Relaxed point defects in C3HB2N2 (P-3m1)

Each is one defect in a periodic cell, named by the atoms that it adds and removes. Nearby atoms may have rearranged, and its site needn't be the most stable one. Unless it was free, the lattice is the bulk crystal's, which may come from another functional.

C in place of one B atom (B47C73H24N48, charge +1), loosely relaxed in r2SCAN+rVV10:
192
Lattice="7.5197 4.3415 0 0 8.683 0 0 0 21.8607" pbc="T T T"
C 0 1.449 0.259
C 2.505 1.446 0.259
C 1.255 3.617 0.26
C 3.759 3.62 0.26
C 6.265 3.617 0.259
C 2.505 5.787 0.259
C 5.015 5.788 0.26
C 1.255 7.958 0.26
C 3.759 7.961 0.259
C 6.265 7.958 0.259
C 5.015 10.129 0.259
C 7.519 10.132 0.259
C 2.505 1.448 1.808
C 1.251 3.618 1.809
C 3.758 3.618 1.809
C 6.265 3.618 1.809
C 2.505 5.789 1.808
C 5.011 5.789 1.809
C 7.518 5.789 1.808
C 1.251 7.96 1.809
C 3.758 7.96 1.808
C 6.265 7.96 1.808
C 5.011 10.13 1.808
C 7.518 10.13 1.808
C 1.251 2.171 2.297
C 3.758 2.171 2.298
C 2.504 4.342 2.297
C 5.011 4.342 2.297
C 7.518 4.342 2.299
C 1.251 6.513 2.298
C 3.757 6.513 2.298
C 6.264 6.513 2.297
C 2.504 8.683 2.298
C 5.011 8.683 2.298
C 7.517 8.683 2.299
C 6.264 10.854 2.297
H 1.251 2.171 3.404
H 3.758 2.171 3.405
H 2.504 4.342 3.404
H 5.011 4.342 3.404
H 7.518 4.342 3.405
H 1.251 6.513 3.404
H 3.758 6.513 3.405
H 6.264 6.512 3.404
H 2.504 8.683 3.405
H 5.011 8.683 3.405
H 7.518 8.683 3.405
H 6.264 10.854 3.404
B 0.008 1.443 6.042
B 1.261 3.614 6.042
B 3.768 3.614 6.042
B 0.008 5.785 6.042
B 2.514 5.785 6.042
B 5.021 5.785 6.042
B 1.261 7.956 6.042
B 3.768 7.956 6.042
B 6.275 7.956 6.042
B 2.515 10.127 6.042
B 5.021 10.127 6.042
B 6.274 12.297 6.042
N 0.006 2.891 6.051
N 2.513 2.891 6.051
N 1.259 5.062 6.051
N 3.766 5.062 6.051
N 6.273 5.062 6.051
N 0.006 7.233 6.051
N 2.513 7.233 6.051
N 5.02 7.233 6.051
N 1.26 9.403 6.052
N 3.766 9.403 6.051
N 6.272 9.403 6.051
N 5.019 11.574 6.051
B 1.228 0.734 9.286
N 2.482 1.458 9.31
B 2.481 2.906 9.292
B 4.987 2.905 9.293
N 1.229 3.629 9.311
N 3.736 3.629 9.31
N 6.242 3.629 9.31
B 1.228 5.077 9.293
B 3.734 5.077 9.292
B 6.241 5.076 9.285
N 2.482 5.799 9.309
N 4.99 5.799 9.308
N 7.496 5.799 9.304
B 2.481 7.247 9.292
B 4.987 7.247 9.29
B 7.494 7.247 9.286
N 1.229 7.97 9.309
N 3.736 7.97 9.308
N 6.242 7.97 9.308
B 3.734 9.418 9.292
B 6.24 9.418 9.292
N 4.989 10.141 9.309
N 7.495 10.14 9.309
B 7.494 11.588 9.291
N 1.214 0.754 12.556
C 0.023 1.444 12.556
B 2.524 1.463 12.558
N 0.022 2.821 12.557
N 2.535 2.894 12.558
B 1.292 3.599 12.557
B 3.797 3.622 12.558
N 1.272 5.042 12.558
N 3.801 5.069 12.558
N 6.35 5.096 12.557
B 0.023 5.769 12.557
B 2.53 5.782 12.557
B 5.043 5.806 12.555
N 0.022 7.225 12.557
N 2.514 7.242 12.557
N 5.029 7.237 12.557
B 1.257 7.948 12.557
B 6.275 7.942 12.556
B 3.768 7.963 12.557
N 3.764 9.409 12.557
N 6.291 9.385 12.558
B 5.036 10.127 12.558
N 5.05 11.586 12.558
B 6.309 12.291 12.557
B 1.245 0.727 15.826
N 2.5 1.45 15.804
B 2.499 2.898 15.821
B 5.004 2.898 15.819
N 1.246 3.621 15.803
N 3.753 3.621 15.804
N 6.26 3.621 15.803
B 1.245 5.069 15.819
B 3.751 5.069 15.819
B 6.258 5.069 15.825
N 2.5 5.792 15.804
N 5.006 5.792 15.804
N 7.513 5.791 15.808
B 2.498 7.239 15.82
B 5.004 7.24 15.822
B 7.511 7.239 15.826
N 1.246 7.962 15.804
N 3.753 7.962 15.805
N 6.26 7.962 15.804
B 3.752 9.41 15.82
B 6.258 9.41 15.82
N 5.006 10.133 15.804
N 7.513 10.133 15.804
B 7.511 11.58 15.821
H 1.255 2.17 18.458
H 0.002 4.341 18.459
H 2.508 4.341 18.458
H 5.015 4.341 18.458
H 1.255 6.511 18.458
H 3.762 6.511 18.459
H 6.268 6.512 18.458
H 0.002 8.682 18.459
H 2.508 8.682 18.458
H 5.015 8.682 18.458
H 3.762 10.853 18.459
H 6.268 10.853 18.458
C 1.255 2.17 19.566
C 0.002 4.341 19.567
C 2.508 4.341 19.566
C 5.015 4.341 19.566
C 1.255 6.511 19.566
C 3.762 6.511 19.567
C 6.268 6.511 19.566
C 0.002 8.682 19.567
C 2.508 8.682 19.566
C 5.015 8.682 19.567
C 3.762 10.853 19.567
C 6.268 10.853 19.566
C 0.001 2.894 20.055
C 2.508 2.894 20.055
C 1.255 5.065 20.055
C 3.761 5.064 20.055
C 6.267 5.064 20.055
C 0.001 7.235 20.055
C 2.508 7.235 20.055
C 5.015 7.235 20.055
C 1.255 9.406 20.055
C 3.761 9.406 20.055
C 6.267 9.406 20.055
C 5.015 11.577 20.055
C 1.252 0.723 21.605
C 0 2.896 21.604
C 2.508 2.893 21.605
C 5.011 2.894 21.605
C 1.251 5.064 21.605
C 3.76 5.067 21.605
C 6.268 5.064 21.605
C 0 7.238 21.605
C 2.508 7.235 21.605
C 5.011 7.235 21.605
C 3.76 9.408 21.605
C 6.267 9.405 21.605

C in place of one B atom (B47C73H24N48, charge -1), loosely relaxed in r2SCAN+rVV10:
192
Lattice="7.5197 4.3415 0 0 8.683 0 0 0 21.8607" pbc="T T T"
C 0.013 1.439 0.231
C 1.267 3.609 0.231
C 3.773 3.61 0.231
C 0.013 5.781 0.231
C 2.519 5.78 0.231
C 5.027 5.78 0.231
C 1.267 7.951 0.231
C 3.773 7.952 0.231
C 6.279 7.951 0.231
C 2.519 10.122 0.231
C 5.027 10.122 0.231
C 6.279 12.292 0.231
C 0.013 1.439 1.781
C 1.266 3.61 1.781
C 3.773 3.61 1.781
C 0.013 5.78 1.781
C 2.52 5.78 1.781
C 5.026 5.78 1.781
C 1.266 7.951 1.781
C 3.773 7.951 1.781
C 6.28 7.951 1.781
C 2.52 10.122 1.781
C 5.026 10.122 1.781
C 6.28 12.293 1.781
C 1.265 2.163 2.27
C 0.012 4.334 2.271
C 2.518 4.334 2.27
C 5.025 4.334 2.27
C 1.265 6.505 2.27
C 3.772 6.504 2.271
C 6.278 6.505 2.27
C 0.012 8.675 2.271
C 2.518 8.675 2.27
C 5.025 8.675 2.27
C 3.772 10.846 2.271
C 6.278 10.846 2.27
H 1.265 2.163 3.376
H 0.012 4.334 3.376
H 2.518 4.334 3.376
H 5.025 4.334 3.376
H 1.265 6.504 3.376
H 3.772 6.504 3.376
H 6.278 6.504 3.376
H 0.012 8.675 3.377
H 2.518 8.675 3.376
H 5.025 8.675 3.376
H 3.772 10.846 3.376
H 6.278 10.846 3.376
N 1.139 0.853 6.126
B 2.393 1.576 6.127
N 2.391 3.023 6.111
N 4.898 3.024 6.105
B 1.139 3.747 6.126
B 3.646 3.747 6.118
B 6.153 3.748 6.131
N 1.138 5.195 6.104
N 3.645 5.194 6.099
N 6.151 5.195 6.123
B 2.393 5.919 6.114
B 4.9 5.918 6.121
B 7.407 5.918 6.144
N 2.392 7.366 6.105
N 4.898 7.365 6.098
N 7.405 7.366 6.12
B 1.14 8.09 6.132
B 3.647 8.089 6.113
B 6.153 8.089 6.12
N 3.645 9.536 6.101
N 6.152 9.537 6.099
B 4.899 10.259 6.113
B 7.406 10.26 6.121
N 7.405 11.708 6.118
N 3.03 4.005 9.339
B 3.029 5.453 9.321
N 1.776 6.174 9.341
N 4.282 6.181 9.32
N 5.533 8.348 9.322
B 5.537 9.796 9.321
N 4.285 10.521 9.344
N 6.792 10.519 9.334
B 4.289 3.289 9.361
N 0.523 4.002 9.41
N 5.539 4.008 9.403
B 0.521 5.444 9.36
B 5.548 5.466 9.443
B 4.272 7.631 9.353
B 6.784 7.607 9.445
N 3.024 8.351 9.433
B 1.778 3.264 9.467
B 1.757 7.628 9.471
B 3.017 9.809 9.476
B 6.806 11.973 9.46
N 6.771 6.186 9.61
N 0.522 8.328 9.642
N 1.794 1.846 9.652
B 0.513 1.115 10.106
C 0.454 1.133 11.872
N 0.445 2.554 12.361
N 6.738 4.77 12.354
N 1.675 9.11 12.385
N 2.957 2.586 12.534
B 1.689 3.283 12.481
B 0.447 5.475 12.55
B 5.48 5.477 12.463
N 0.446 6.92 12.526
N 5.457 6.926 12.496
B 4.207 7.648 12.55
B 6.723 7.631 12.467
B 1.687 7.666 12.49
B 2.931 9.822 12.493
B 6.728 12.011 12.475
B 4.209 3.307 12.551
N 1.695 4.739 12.576
N 4.215 4.758 12.567
B 2.95 5.477 12.578
N 2.945 6.932 12.583
N 4.195 9.098 12.584
N 6.713 9.087 12.569
B 5.458 9.821 12.578
N 5.47 11.277 12.573
B 0.341 2.672 15.738
B 2.847 2.673 15.743
B 1.594 4.844 15.748
B 4.101 4.844 15.748
B 6.608 4.845 15.738
B 0.341 7.016 15.741
B 2.847 7.015 15.746
B 5.354 7.015 15.745
B 1.592 9.187 15.731
B 4.1 9.186 15.746
B 6.607 9.186 15.748
B 5.354 11.357 15.747
N 0.342 1.226 15.75
N 1.595 3.396 15.755
N 4.102 3.397 15.763
N 0.342 5.567 15.762
N 2.849 5.567 15.764
N 5.355 5.568 15.754
N 1.595 7.738 15.75
N 4.102 7.738 15.761
N 6.608 7.738 15.755
N 2.848 9.909 15.752
N 5.355 9.909 15.763
N 6.609 12.08 15.753
H 1.27 2.161 18.432
H 0.016 4.332 18.433
H 2.523 4.332 18.433
H 5.03 4.332 18.433
H 1.27 6.503 18.432
H 3.776 6.502 18.433
H 6.283 6.502 18.432
H 0.017 8.673 18.433
H 2.523 8.673 18.432
H 5.03 8.673 18.433
H 3.776 10.844 18.433
H 6.283 10.844 18.433
C 1.27 2.161 19.538
C 0.016 4.332 19.539
C 2.523 4.332 19.538
C 5.03 4.332 19.538
C 1.27 6.503 19.538
C 3.776 6.503 19.539
C 6.283 6.502 19.538
C 0.016 8.673 19.538
C 2.523 8.673 19.538
C 5.03 8.673 19.538
C 3.776 10.844 19.538
C 6.283 10.844 19.538
C 0.015 2.885 20.028
C 2.522 2.885 20.028
C 1.268 5.056 20.028
C 3.775 5.056 20.028
C 6.281 5.056 20.028
C 0.015 7.227 20.028
C 2.522 7.227 20.028
C 5.028 7.227 20.028
C 1.268 9.397 20.028
C 3.775 9.397 20.028
C 6.281 9.397 20.028
C 5.028 11.568 20.028
C 0.015 2.886 21.578
C 2.522 2.885 21.578
C 1.268 5.056 21.578
C 3.775 5.057 21.578
C 6.282 5.056 21.578
C 0.015 7.227 21.578
C 2.522 7.227 21.578
C 5.028 7.227 21.578
C 1.268 9.397 21.578
C 3.775 9.398 21.578
C 6.282 9.397 21.578
C 5.028 11.568 21.578

H in place of one C atom (B48C71H25N48, charge +1), loosely relaxed in r2SCAN+rVV10:
192
Lattice="7.5197 4.3415 0 0 8.683 0 0 0 21.8607" pbc="T T T"
C 2.497 1.447 0.28
C 1.246 3.619 0.271
C 3.751 3.618 0.264
C 6.279 3.632 0.282
C 2.507 5.782 0.269
C 5.006 5.794 0.27
C 7.504 5.804 0.284
C 1.251 7.952 0.3
C 3.755 7.962 0.274
C 6.256 7.973 0.262
C 5.007 10.135 0.266
C 7.518 10.132 0.272
C 6.08 3.521 1.733
C 2.485 1.436 1.825
C 1.248 3.62 1.819
C 3.734 3.597 1.801
C 0.017 5.787 1.816
C 2.527 5.756 1.812
C 5.014 5.81 1.814
C 7.465 5.909 1.81
C 1.339 7.867 1.84
C 3.767 7.967 1.82
C 6.249 8.005 1.807
C 4.984 10.135 1.802
H 7.283 4.933 2.238
C 1.242 2.175 2.327
C 3.754 2.172 2.311
C 2.523 4.328 2.31
C 5.036 4.356 2.314
C 1.306 6.453 2.315
C 3.766 6.509 2.311
C 6.239 6.589 2.306
H 0.474 8.231 2.346
C 2.528 8.674 2.33
C 5.019 8.711 2.311
C 7.515 8.693 2.311
C 6.304 10.885 2.321
H 1.241 2.182 3.43
H 3.759 2.175 3.415
H 2.525 4.328 3.414
H 5.03 4.311 3.415
H 1.307 6.439 3.42
H 3.763 6.508 3.416
H 6.239 6.589 3.411
H 2.541 8.678 3.434
H 5.021 8.714 3.415
H 7.512 8.691 3.416
H 6.258 10.898 3.42
B 0.016 1.444 5.996
N 0.014 2.892 5.992
N 2.521 2.891 5.994
B 1.269 3.615 6.009
B 3.775 3.615 6.005
N 1.268 5.062 5.996
N 3.774 5.062 5.991
N 6.281 5.063 5.977
B 0.016 5.785 6.004
B 2.523 5.785 6.009
B 5.029 5.786 6.003
N 0.014 7.233 5.978
N 2.521 7.233 5.994
N 5.028 7.234 5.995
B 1.27 7.956 5.997
B 3.776 7.956 6.01
B 6.283 7.956 6.008
N 1.268 9.404 5.983
N 3.774 9.404 5.995
N 6.281 9.404 5.991
B 2.522 10.127 6.005
B 5.029 10.126 6.006
N 5.028 11.575 5.982
B 6.283 12.298 5.993
B 1.223 0.741 9.281
N 2.477 1.464 9.274
B 2.476 2.912 9.281
B 4.982 2.912 9.281
N 1.224 3.635 9.274
N 3.73 3.635 9.274
N 6.237 3.635 9.273
B 1.222 5.082 9.281
B 3.729 5.083 9.281
B 6.236 5.083 9.28
N 2.477 5.806 9.275
N 4.984 5.806 9.274
N 7.491 5.805 9.273
B 2.475 7.253 9.281
B 4.982 7.253 9.281
B 7.489 7.253 9.281
N 1.223 7.976 9.274
N 3.73 7.976 9.274
N 6.237 7.976 9.274
B 3.729 9.424 9.281
B 6.235 9.424 9.281
N 4.983 10.147 9.274
N 7.49 10.147 9.274
B 7.488 11.594 9.281
B 0.027 1.431 12.568
N 0.025 2.879 12.571
N 2.531 2.879 12.571
B 1.28 3.603 12.568
B 3.786 3.602 12.568
N 6.292 5.05 12.571
N 1.278 5.05 12.571
N 3.785 5.05 12.571
B 0.026 5.773 12.568
B 2.533 5.773 12.568
B 5.04 5.773 12.568
N 0.025 7.221 12.571
N 2.532 7.221 12.571
N 5.038 7.22 12.571
B 1.28 7.944 12.568
B 3.786 7.943 12.568
B 6.293 7.944 12.568
N 1.279 9.391 12.571
N 3.785 9.391 12.571
N 6.291 9.391 12.571
B 2.533 10.115 12.568
B 5.039 10.114 12.568
N 5.038 11.562 12.571
B 6.293 12.285 12.568
B 2.497 2.898 15.85
B 5.003 2.897 15.85
B 1.243 5.068 15.849
B 3.75 5.068 15.849
B 6.256 5.068 15.849
B 5.003 7.239 15.849
B 7.51 7.238 15.849
B 6.256 9.409 15.849
B 7.51 11.58 15.85
B 1.243 0.726 15.85
N 2.498 1.45 15.862
N 1.245 3.62 15.861
N 3.752 3.62 15.861
N 6.258 3.62 15.861
N 2.498 5.791 15.861
N 5.005 5.791 15.861
N 7.511 5.791 15.861
B 2.496 7.239 15.85
N 1.245 7.962 15.862
N 3.751 7.962 15.861
N 6.258 7.962 15.86
B 3.75 9.409 15.85
N 5.005 10.132 15.861
N 7.511 10.132 15.861
H 0.001 0.004 18.483
H 1.244 2.155 18.479
H 3.751 2.174 18.471
H 2.498 4.339 18.468
H 5.016 4.347 18.468
H 1.243 6.522 18.476
H 3.75 6.518 18.469
H 6.259 6.508 18.471
H 2.484 8.69 18.481
H 5.002 8.689 18.468
H 7.514 8.689 18.466
H 6.269 10.866 18.473
C 1.243 2.168 19.583
C 3.748 2.171 19.575
C 2.499 4.342 19.573
C 5.009 4.346 19.572
C 7.515 4.344 19.588
C 1.247 6.516 19.581
C 3.754 6.516 19.574
C 6.26 6.515 19.576
C 2.495 8.686 19.585
C 5.005 8.688 19.573
C 7.514 8.687 19.57
C 6.263 10.858 19.577
C 1.243 0.724 20.087
C 2.497 2.894 20.067
C 5.008 2.9 20.059
C 1.246 5.066 20.065
C 3.753 5.066 20.061
C 6.26 5.067 20.071
C 2.5 7.237 20.069
C 5.006 7.24 20.064
C 7.51 7.241 20.065
C 3.751 9.409 20.067
C 6.259 9.411 20.062
C 7.514 11.581 20.077
C 1.24 0.723 21.643
C 2.49 2.891 21.613
C 4.979 2.884 21.6
C 1.25 5.066 21.613
C 3.755 5.069 21.606
C 6.255 5.079 21.618
C 0.001 7.233 21.627
C 2.503 7.234 21.615
C 5.005 7.243 21.61
C 7.509 7.246 21.608
C 3.745 9.405 21.614
C 6.261 9.414 21.609

H in place of one C atom (B48C71H25N48, charge +3), loosely relaxed in r2SCAN+rVV10:
192
Lattice="7.5197 4.3415 0 0 8.683 0 0 0 21.8607" pbc="T T T"
H 7.516 6.238 0.092
C 2.481 1.451 0.272
C 1.252 3.618 0.264
C 3.749 3.618 0.262
C 6.286 3.633 0.276
C 2.504 5.786 0.264
C 5.041 5.79 0.269
C 1.234 7.969 0.276
C 3.768 7.956 0.261
C 6.27 7.963 0.261
C 5.017 10.139 0.263
C 7.516 10.136 0.262
C 1.242 3.626 1.813
C 3.752 3.614 1.811
C 6.256 3.623 1.823
C 2.506 5.788 1.808
C 5.015 5.776 1.818
C 1.263 7.964 1.822
C 3.766 7.956 1.809
C 6.274 7.968 1.81
C 2.502 10.117 1.82
C 5.011 10.132 1.807
C 7.519 10.136 1.809
C -0.001 1.441 2.225
C 1.268 2.182 2.347
C 2.502 4.343 2.303
C 5.003 4.338 2.312
C 1.254 6.512 2.303
C 3.76 6.509 2.301
C 6.247 6.524 2.343
C 2.513 8.678 2.311
C 5.014 8.685 2.301
C 7.517 8.69 2.309
C 3.756 10.85 2.302
C 6.261 10.854 2.304
C 7.517 12.997 2.353
H 2.502 4.348 3.407
H 4.993 4.333 3.415
H 1.258 6.509 3.407
H 3.759 6.507 3.405
H 2.523 8.672 3.415
H 5.014 8.688 3.405
H 7.516 8.7 3.413
H 3.759 10.847 3.406
H 6.257 10.851 3.408
H 1.398 2.263 3.454
H 6.121 6.607 3.451
H 0.003 8.504 3.461
N 6.276 5.066 5.95
B 0.012 1.447 5.977
N 0.01 2.895 5.95
N 2.516 2.895 5.959
B 1.265 3.62 5.985
B 3.772 3.619 5.988
N 1.263 5.067 5.969
N 3.77 5.066 5.969
B 0.011 5.788 5.989
B 2.518 5.789 5.991
B 5.024 5.788 5.984
N 0.01 7.237 5.959
N 2.517 7.237 5.969
N 5.024 7.237 5.957
B 1.266 7.959 5.986
B 3.771 7.96 5.988
B 6.278 7.961 5.984
N 1.264 9.407 5.953
N 3.77 9.407 5.969
N 6.276 9.408 5.97
B 2.52 10.13 5.986
B 5.024 10.131 5.992
N 5.022 11.579 5.969
B 6.277 12.3 5.985
B 1.216 0.709 9.288
N 2.471 1.433 9.28
B 2.469 2.881 9.288
B 4.976 2.88 9.288
N 1.218 3.604 9.279
N 3.724 3.604 9.281
N 6.231 3.604 9.28
B 1.216 5.051 9.288
B 3.723 5.051 9.288
B 6.229 5.051 9.287
N 2.471 5.774 9.281
N 4.978 5.774 9.28
N 7.485 5.774 9.28
B 2.469 7.222 9.288
B 4.976 7.222 9.288
B 7.483 7.222 9.287
N 1.217 7.945 9.28
N 3.724 7.945 9.281
N 6.231 7.945 9.28
B 3.723 9.392 9.288
B 6.229 9.393 9.288
N 4.977 10.116 9.281
N 7.484 10.116 9.281
B 7.482 11.563 9.288
B 0.037 1.464 12.561
N 0.035 2.911 12.566
N 2.541 2.911 12.566
B 1.29 3.635 12.561
B 3.796 3.635 12.561
N 1.288 5.082 12.566
N 3.795 5.082 12.566
N 6.301 5.082 12.566
B 0.036 5.805 12.561
B 2.543 5.805 12.561
B 5.05 5.805 12.561
N 0.035 7.252 12.566
N 2.541 7.252 12.566
N 5.048 7.252 12.566
B 1.29 7.976 12.561
B 3.796 7.976 12.561
B 6.303 7.976 12.56
N 1.288 9.423 12.566
N 3.794 9.423 12.566
N 6.301 9.423 12.566
B 2.543 10.147 12.561
B 5.049 10.147 12.561
N 5.048 11.594 12.566
B 6.303 12.317 12.561
B 1.24 0.721 15.862
N 2.495 1.445 15.885
B 2.493 2.893 15.861
B 5 2.892 15.861
N 1.241 3.615 15.881
N 3.748 3.615 15.883
N 6.255 3.616 15.885
B 1.24 5.063 15.858
B 3.746 5.063 15.86
B 6.253 5.063 15.862
N 2.495 5.786 15.88
N 5.001 5.786 15.885
N 7.508 5.786 15.886
B 2.493 7.234 15.86
B 5 7.234 15.861
B 7.506 7.234 15.861
N 1.241 7.957 15.885
N 3.748 7.957 15.883
N 6.254 7.957 15.881
B 3.746 9.405 15.86
B 6.253 9.405 15.858
N 5.001 10.127 15.88
N 7.508 10.127 15.879
B 7.506 11.575 15.861
H 3.751 2.169 18.446
H 2.495 4.338 18.443
H 5.025 4.357 18.444
H 1.25 6.517 18.448
H 3.765 6.508 18.446
H 2.485 8.695 18.44
H 5.018 8.678 18.443
H 7.512 8.696 18.437
H 6.265 10.861 18.448
H 1.25 2.152 18.462
H 7.518 4.355 18.471
H 6.266 6.492 18.461
C 3.751 2.17 19.549
C 2.494 4.339 19.546
C 4.986 4.33 19.546
C 3.764 6.509 19.549
C 2.53 8.669 19.543
C 5.019 8.681 19.546
C 7.514 8.697 19.54
C 1.251 2.175 19.565
C 1.25 6.514 19.551
C 6.263 6.515 19.563
C 6.263 10.858 19.551
C 7.517 13.019 19.573
C 0 2.903 20.049
C 5.009 2.894 20.046
C 1.25 5.066 20.048
C 3.751 5.062 20.045
C 2.507 7.233 20.046
C 3.763 9.406 20.044
C 6.265 9.412 20.047
C 1.239 0.73 20.069
C 2.503 2.894 20.051
C 6.276 5.07 20.071
C 5.014 7.236 20.05
C 7.518 11.576 20.053
C 6.095 4.959 21.537
C 1.431 9.295 21.532
C 2.493 2.894 21.594
C 4.98 2.891 21.587
C 1.245 5.075 21.593
C 3.731 5.052 21.586
C 2.53 7.229 21.586
C 5.02 7.235 21.593
C 7.516 7.316 21.572
C 3.776 9.396 21.583
C 6.261 9.421 21.594
C 7.516 11.582 21.595

H in place of one C atom (B48C71H25N48, charge -1), loosely relaxed in r2SCAN+rVV10:
192
Lattice="7.5197 4.3415 0 0 8.683 0 0 0 21.8607" pbc="T T T"
C 0.075 1.383 0.271
C 1.341 3.551 0.274
C 3.848 3.56 0.264
C 0.096 5.741 0.276
C 2.602 5.724 0.267
C 5.102 5.737 0.256
C 1.36 7.896 0.291
C 3.864 7.906 0.268
C 6.36 7.909 0.264
C 2.596 10.069 0.276
C 5.114 10.085 0.272
C 6.358 12.265 0.269
C 0.018 1.44 1.767
C 1.329 3.538 1.825
C 3.841 3.555 1.811
C 0.113 5.748 1.823
C 2.613 5.701 1.814
C 5.093 5.741 1.804
C 1.453 7.843 1.831
C 3.887 7.908 1.814
C 6.359 7.919 1.812
C 2.595 10.051 1.823
C 5.118 10.101 1.823
C 6.28 12.286 1.765
C 1.31 2.04 2.321
C 0.089 4.286 2.312
C 2.603 4.256 2.309
C 5.103 4.302 2.297
C 1.395 6.421 2.311
C 3.861 6.452 2.303
C 6.344 6.453 2.298
H 0.61 8.328 2.278
C 2.655 8.604 2.311
C 5.132 8.643 2.309
C 3.851 10.801 2.309
C 6.406 10.868 2.319
H 1.3 2.039 3.423
H 0.085 4.287 3.416
H 2.608 4.26 3.413
H 5.11 4.293 3.401
H 1.392 6.431 3.413
H 6.353 6.45 3.402
H 3.863 6.454 3.407
H 2.646 8.601 3.413
H 5.127 8.635 3.413
H 3.848 10.806 3.414
H 6.401 10.879 3.421
H 0.861 8.193 4.322
B 0.957 8.138 5.56
B 2.239 5.973 6.035
N 2.246 7.394 5.954
B 3.473 8.11 6.035
N 0.981 0.911 6.056
B 2.216 1.608 6.082
N 2.233 3.067 6.12
N 4.732 3.056 6.122
B 0.982 3.794 6.102
B 3.486 3.784 6.115
B 6.004 3.767 6.079
N 0.98 5.235 6.056
N 3.492 5.229 6.094
N 5.998 5.228 6.051
B 4.751 5.948 6.076
B 7.267 5.953 6.083
N 4.743 7.398 6.096
N 7.246 7.41 6.13
B 5.992 8.125 6.119
N 3.483 9.569 6.055
N 5.985 9.569 6.121
B 4.731 10.289 6.099
B 7.241 10.312 6.082
N 7.226 11.73 6.051
B 1.068 0.822 9.254
N 2.323 1.548 9.283
B 2.321 2.994 9.273
B 4.829 2.996 9.275
N 1.069 3.718 9.291
N 3.576 3.719 9.293
N 6.083 3.719 9.286
B 1.068 5.166 9.268
B 3.574 5.167 9.271
B 6.083 5.166 9.271
N 2.323 5.889 9.278
N 4.83 5.889 9.288
N 7.336 5.889 9.285
B 2.319 7.338 9.255
B 4.827 7.337 9.272
B 7.335 7.335 9.274
N 1.069 8.059 9.278
N 3.576 8.06 9.279
N 6.083 8.06 9.293
B 3.574 9.507 9.269
B 6.081 9.508 9.275
N 4.829 10.231 9.292
N 7.336 10.23 9.284
B 7.336 11.679 9.255
B 0.021 1.44 12.515
N 0.019 2.888 12.526
N 2.525 2.888 12.526
B 1.274 3.611 12.515
B 3.78 3.611 12.516
N 1.272 5.059 12.526
N 3.779 5.059 12.526
N 6.286 5.058 12.526
B 0.02 5.782 12.515
B 2.527 5.782 12.515
B 5.034 5.781 12.516
N 0.019 7.229 12.526
N 2.526 7.229 12.526
N 5.032 7.229 12.526
B 1.273 7.952 12.514
B 3.78 7.952 12.515
B 6.287 7.952 12.516
N 1.272 9.4 12.526
N 3.779 9.4 12.526
N 6.285 9.4 12.526
B 2.527 10.123 12.515
B 5.033 10.123 12.516
N 5.032 11.571 12.526
B 6.287 12.294 12.515
N 0.005 1.442 15.792
B 0.003 2.89 15.789
B 2.509 2.89 15.789
N 1.258 3.613 15.792
N 3.764 3.613 15.792
B 1.256 5.061 15.789
B 3.763 5.061 15.789
B 6.269 5.061 15.789
N 0.004 5.784 15.792
N 2.511 5.784 15.792
N 5.018 5.784 15.792
B 0.003 7.231 15.789
B 2.509 7.232 15.79
B 5.016 7.231 15.789
N 1.258 7.955 15.792
N 3.764 7.955 15.792
N 6.271 7.954 15.792
B 1.256 9.402 15.789
B 3.763 9.402 15.789
B 6.269 9.402 15.789
N 2.511 10.126 15.792
N 5.017 10.125 15.792
B 5.016 11.573 15.789
N 6.271 12.296 15.792
H 1.349 2.103 18.471
H 0.095 4.295 18.466
H 2.589 4.281 18.466
H 5.101 4.282 18.455
H 1.341 6.459 18.474
H 3.85 6.46 18.461
H 6.363 6.466 18.456
H 0.109 8.618 18.471
H 2.596 8.631 18.475
H 5.107 8.64 18.465
H 3.846 10.795 18.465
H 6.375 10.804 18.469
C 1.346 2.111 19.579
C 0.095 4.29 19.574
C 2.597 4.284 19.574
C 5.104 4.286 19.563
C 1.347 6.458 19.582
C 3.854 6.458 19.569
C 6.361 6.459 19.564
C 0.097 8.627 19.58
C 2.6 8.627 19.583
C 5.108 8.633 19.573
C 3.852 10.797 19.573
C 6.364 10.801 19.577
C 0.091 2.841 20.057
C 2.597 2.836 20.065
C 1.346 5.01 20.069
C 3.851 5.009 20.056
C 6.356 5.011 20.051
C 0.095 7.183 20.077
C 2.602 7.178 20.067
C 5.108 7.184 20.056
C 1.346 9.349 20.077
C 3.854 9.354 20.068
C 6.361 9.355 20.065
C 5.106 11.524 20.057
C 0.089 2.844 21.604
C 2.596 2.832 21.615
C 1.345 5.006 21.619
C 3.852 5.008 21.606
C 6.352 5.015 21.594
C 0.099 7.188 21.631
C 2.608 7.177 21.614
C 5.108 7.184 21.605
C 1.344 9.343 21.632
C 3.856 9.354 21.619
C 6.365 9.357 21.616
C 5.099 11.524 21.604
